Relaxed structures: Zn0.625Cd0.375S/Zn0.625Cd0.375Se on Zn0.875Mg0.125Se(110)

Each layer is strained to the substrate's lattice, and an alloy is one quasirandom cell.

Bulk Zn0.625Cd0.375S, strained in its (110) plane (Zn0.625Cd0.375S), relaxed in r2SCAN+rVV10:
{"group": "Pm", "cell": {"a": 7.704, "b": 8.037, "c": 11.366, "beta": 90.0}, "sites": [["Cd", "1a", 0.6142, 0, 0.4918], ["Cd", "1b", 0.1336, 0.5, 0.4903], ["Cd", "1b", 0.6145, 0.5, 0.4921], ["Cd", "1b", 0.6228, 0.5, 0.0019], ["Cd", "2c", 0.8812, 0.2441, 0.7532], ["S", "1a", 0.3581, 0, 0.6349], ["S", "1a", 0.3751, 0, 0.1265], ["S", "1a", 0.8753, 0, 0.1225], ["S", "1a", 0.8882, 0, 0.613], ["S", "1b", 0.3615, 0.5, 0.137], ["S", "1b", 0.3733, 0.5, 0.6471], ["S", "1b", 0.8746, 0.5, 0.6255], ["S", "1b", 0.8899, 0.5, 0.1336], ["S", "2c", 0.1279, 0.2343, 0.3663], ["S", "2c", 0.1376, 0.2501, 0.8925], ["S", "2c", 0.6126, 0.2336, 0.8803], ["S", "2c", 0.6241, 0.2501, 0.3549], ["Zn", "1a", 0.1288, 0, 0.0049], ["Zn", "1a", 0.1315, 0, 0.4927], ["Zn", "1a", 0.6212, 0, 0.0043], ["Zn", "1b", 0.1293, 0.5, 0.0059], ["Zn", "2c", 0.3691, 0.2458, 0.7568], ["Zn", "2c", 0.3711, 0.2458, 0.2418], ["Zn", "2c", 0.8805, 0.2455, 0.2424]]}

A superlattice of the two layers (24 Cd, 32 S, 32 Se and 40 Zn atoms), relaxed in r2SCAN:
128
Lattice="8.037 0 0 0 11.366 0 0 0 32.2337" pbc="T T T"
Zn 0 0.011 1.021
Zn 4.019 0.015 1.022
S 1.884 4.148 0.975
S 6.153 4.148 0.975
Cd 4.018 5.546 1.03
Zn 0 5.565 1.025
S 2.008 10.113 1.069
S 6.029 10.113 1.069
S 4.018 1.532 2.782
Zn 1.975 2.724 2.842
Zn 6.062 2.724 2.842
S 0 7.185 2.761
Zn 1.975 8.564 2.842
Zn 6.062 8.564 2.842
S 0 1.414 2.892
S 4.018 7.322 2.877
Cd 0 5.563 4.735
Cd 4.018 5.566 4.738
S 1.879 9.978 4.714
S 6.158 9.978 4.714
Zn 0 0.022 4.789
S 2.01 4.007 4.798
S 6.027 4.007 4.798
Cd 4.018 11.362 4.801
S 0 1.366 6.747
S 4.018 7.085 6.741
Zn 1.973 2.73 6.777
Zn 6.064 2.73 6.777
S 0 6.945 6.847
Cd 1.963 8.536 6.791
Cd 6.074 8.536 6.791
S 4.018 1.492 6.861
Zn 0 0.033 8.706
Zn 4.018 0.045 8.711
S 1.883 4.139 8.687
S 6.154 4.139 8.687
Cd 4.018 5.548 8.733
Zn 0 5.576 8.72
S 2.01 10.118 8.768
S 6.027 10.118 8.768
S 4.018 1.532 10.502
S 0 7.185 10.477
S 0 1.414 10.603
Zn 1.974 2.726 10.563
Zn 6.062 2.726 10.563
S 4.018 7.323 10.589
Zn 1.975 8.574 10.553
Zn 6.062 8.574 10.553
S 1.878 9.984 12.421
S 6.159 9.984 12.421
Zn 0 0.023 12.499
S 2.009 4.008 12.515
S 6.028 4.008 12.515
Cd 0 5.564 12.458
Cd 4.019 5.563 12.453
Cd 4.018 11.359 12.518
S 4.018 7.096 14.442
S 0 1.369 14.457
Zn 1.977 2.707 14.473
Zn 6.06 2.707 14.473
Cd 1.96 8.528 14.478
Cd 6.077 8.528 14.478
S 4.019 1.489 14.577
S 0 6.952 14.568
Zn 0 0.134 16.469
Zn 4.018 0.135 16.474
Se 1.897 4.141 16.487
Se 6.14 4.141 16.487
Zn 0 5.66 16.477
Cd 4.019 5.667 16.497
Se 2.009 10.116 16.564
Se 6.028 10.116 16.564
Se 4.019 1.545 18.445
Se 0 7.18 18.41
Se 4.019 7.31 18.544
Zn 1.972 8.64 18.511
Zn 6.065 8.64 18.511
Se 0 1.42 18.561
Zn 1.97 2.834 18.552
Zn 6.067 2.834 18.552
Se 1.899 9.977 20.549
Se 6.138 9.977 20.549
Zn 0 0.102 20.626
Cd 4.019 0.132 20.641
Cd 0 5.704 20.589
Cd 4.019 5.675 20.591
Se 2.002 4.028 20.677
Se 6.035 4.028 20.677
Se 0 1.357 22.766
Zn 1.97 2.812 22.82
Zn 6.067 2.812 22.82
Se 4.019 7.104 22.754
Cd 1.959 8.669 22.806
Cd 6.078 8.669 22.806
Se 4.019 1.482 22.894
Se 0 6.965 22.876
Zn 0 0.117 24.902
Zn 4.019 0.109 24.907
Se 1.898 4.147 24.893
Se 6.139 4.147 24.893
Zn 0 5.65 24.901
Cd 4.019 5.665 24.913
Se 2.007 10.11 24.981
Se 6.03 10.11 24.981
Se 0 7.179 26.817
Se 4.019 1.545 26.851
Zn 1.972 8.632 26.921
Zn 6.065 8.632 26.921
Se 0 1.422 26.973
Zn 1.971 2.831 26.957
Zn 6.066 2.831 26.957
Se 4.019 7.309 26.952
Zn 0 0.102 29.034
Cd 4.019 0.134 29.047
Cd 0 5.706 28.992
Cd 4.019 5.681 29.001
Se 1.9 9.972 28.962
Se 6.137 9.972 28.962
Se 2.003 4.029 29.085
Se 6.034 4.029 29.085
Se 0 1.355 31.173
Zn 1.964 2.832 31.243
Zn 6.072 2.832 31.243
Se 4.018 7.098 31.171
Cd 1.962 8.679 31.238
Cd 6.075 8.679 31.238
Se 4.018 1.488 31.297
Se 0 6.963 31.275
